Relaxed crystal structures

LiTaO3 (C2/m), relaxed in r2SCAN:
{"group": "C2/m", "cell": {"a": 5.363, "b": 8.992, "c": 5.341, "beta": 114.8}, "sites": [["Li", "4i", 0.1642, 0, 0.3619], ["Ta", "4g", 0, 0.3291, 0], ["O", "4i", 0.7141, 0, 0.2373], ["O", "8j", 0.2692, 0.1781, 0.2114]]}

Li5Ta3O10 (P-1), relaxed in r2SCAN:
{"group": "P-1", "cell": {"a": 5.283, "b": 15.009, "c": 5.274, "alpha": 89.55, "beta": 113.1, "gamma": 88.33}, "sites": [["Ta", "2i", 0.0283, 0.0481, 0.2597], ["Ta", "2i", 0.9752, 0.2523, 0.2286], ["Ta", "2i", 0.0227, 0.361, 0.7473], ["Li", "2i", -0.0092, 0.4538, 0.2474], ["Li", "2i", 0.5156, 0.4632, 0.7584], ["Li", "2i", 0.4804, 0.3548, 0.2937], ["Li", "2i", 0.358, 0.1484, 0.9077], ["Li", "2i", 0.6427, 0.1567, 0.5872], ["O", "2i", 0.2139, 0.0394, 0.0097], ["O", "2i", 0.7852, 0.0458, 0.4809], ["O", "2i", 0.2342, 0.1497, 0.4629], ["O", "2i", 0.7662, 0.1521, 0.0278], ["O", "2i", 0.2197, 0.2591, 0.0215], ["O", "2i", 0.7854, 0.2629, 0.4782], ["O", "2i", 0.2153, 0.3457, 0.4963], ["O", "2i", 0.7855, 0.3504, 0.9815], ["O", "2i", 0.2541, 0.4447, 0.9818], ["O", "2i", 0.7584, 0.4472, 0.5226]]}

Li4Ta2O7 (P-1), relaxed in r2SCAN:
{"group": "P-1", "cell": {"a": 5.259, "b": 10.86, "c": 5.235, "alpha": 75.44, "beta": 112.31, "gamma": 94.03}, "sites": [["Ta", "2i", 0.9742, 0.1451, 0.4082], ["Ta", "2i", 0.0197, 0.3015, 0.8468], ["Li", "2i", 0.9926, 0.4339, 0.2802], ["Li", "2i", 0.5142, 0.4481, 0.7842], ["Li", "2i", 0.4809, 0.2911, 0.3954], ["Li", "2i", 0.3523, 0.9977, 0.159], ["O", "2i", 0.2326, 0.9991, 0.7196], ["O", "2i", 0.2196, 0.1564, 0.1936], ["O", "2i", 0.7838, 0.1598, 0.6537], ["O", "2i", 0.2141, 0.2793, 0.6056], ["O", "2i", 0.7828, 0.2847, 0.0936], ["O", "2i", 0.2511, 0.4214, 0.0209], ["O", "2i", 0.7577, 0.4238, 0.5608]]}

Li5Ta3O10 (P-1), relaxed in r2SCAN:
{"group": "P-1", "cell": {"a": 5.221, "b": 15.128, "c": 5.943, "alpha": 60.89, "beta": 72.2, "gamma": 90.03}, "sites": [["Ta", "2i", 0.2327, 0.0423, 0.0393], ["Ta", "2i", 0.2519, 0.2514, 0.9883], ["Ta", "2i", 0.7472, 0.3619, 0.0119], ["Li", "2i", 0.2491, 0.4542, -0.0034], ["Li", "2i", 0.6311, 0.0981, 0.3685], ["Li", "2i", 1.1987, 0.2332, 0.5248], ["Li", "2i", 0.7984, 0.3641, 0.482], ["Li", "2i", 0.2653, 0.4505, 0.484], ["O", "2i", 0.4931, -0.0046, 0.2259], ["O", "2i", 0.0303, 0.1098, 0.227], ["O", "2i", 0.4825, 0.2227, 0.215], ["O", "2i", 0.9967, 0.3049, 0.2212], ["O", "2i", 0.5252, 0.4034, 0.2409], ["O", "2i", 0.0256, 0.0815, 0.7742], ["O", "2i", 0.4347, 0.1929, 0.7762], ["O", "2i", 0.0192, 0.3104, 0.7648], ["O", "2i", 0.5136, 0.3889, 0.7681], ["O", "2i", -0.0282, 0.4934, 0.7634]]}

LiTaO3 (P21/c), relaxed in r2SCAN:
{"group": "P2_1/c", "cell": {"a": 5.223, "b": 25.927, "c": 5.522, "beta": 116.32}, "sites": [["Ta", "4e", 0.2944, 0.0254, 0.0922], ["Ta", "4e", 0.3055, 0.1426, 0.1573], ["Ta", "4e", 0.8928, 0.1956, 0.3462], ["Li", "4e", -0.0075, 0.0637, 0.5122], ["Li", "4e", 0.6166, 0.1006, 0.7374], ["Li", "4e", 0.5976, 0.2086, 0.7729], ["O", "4e", 0.6905, 0.0096, 0.2414], ["O", "4e", 0.2861, 0.0742, 0.3489], ["O", "4e", 0.7437, 0.1346, 0.4322], ["O", "4e", 0.2854, 0.177, 0.4861], ["O", "4e", 0.8808, 0.2408, 0.6085], ["O", "4e", 0.8607, 0.0346, 0.8209], ["O", "4e", 0.321, 0.0931, 0.9047], ["O", "4e", 0.9074, 0.1568, 0.0079], ["O", "4e", 0.466, 0.2013, 0.0723]]}
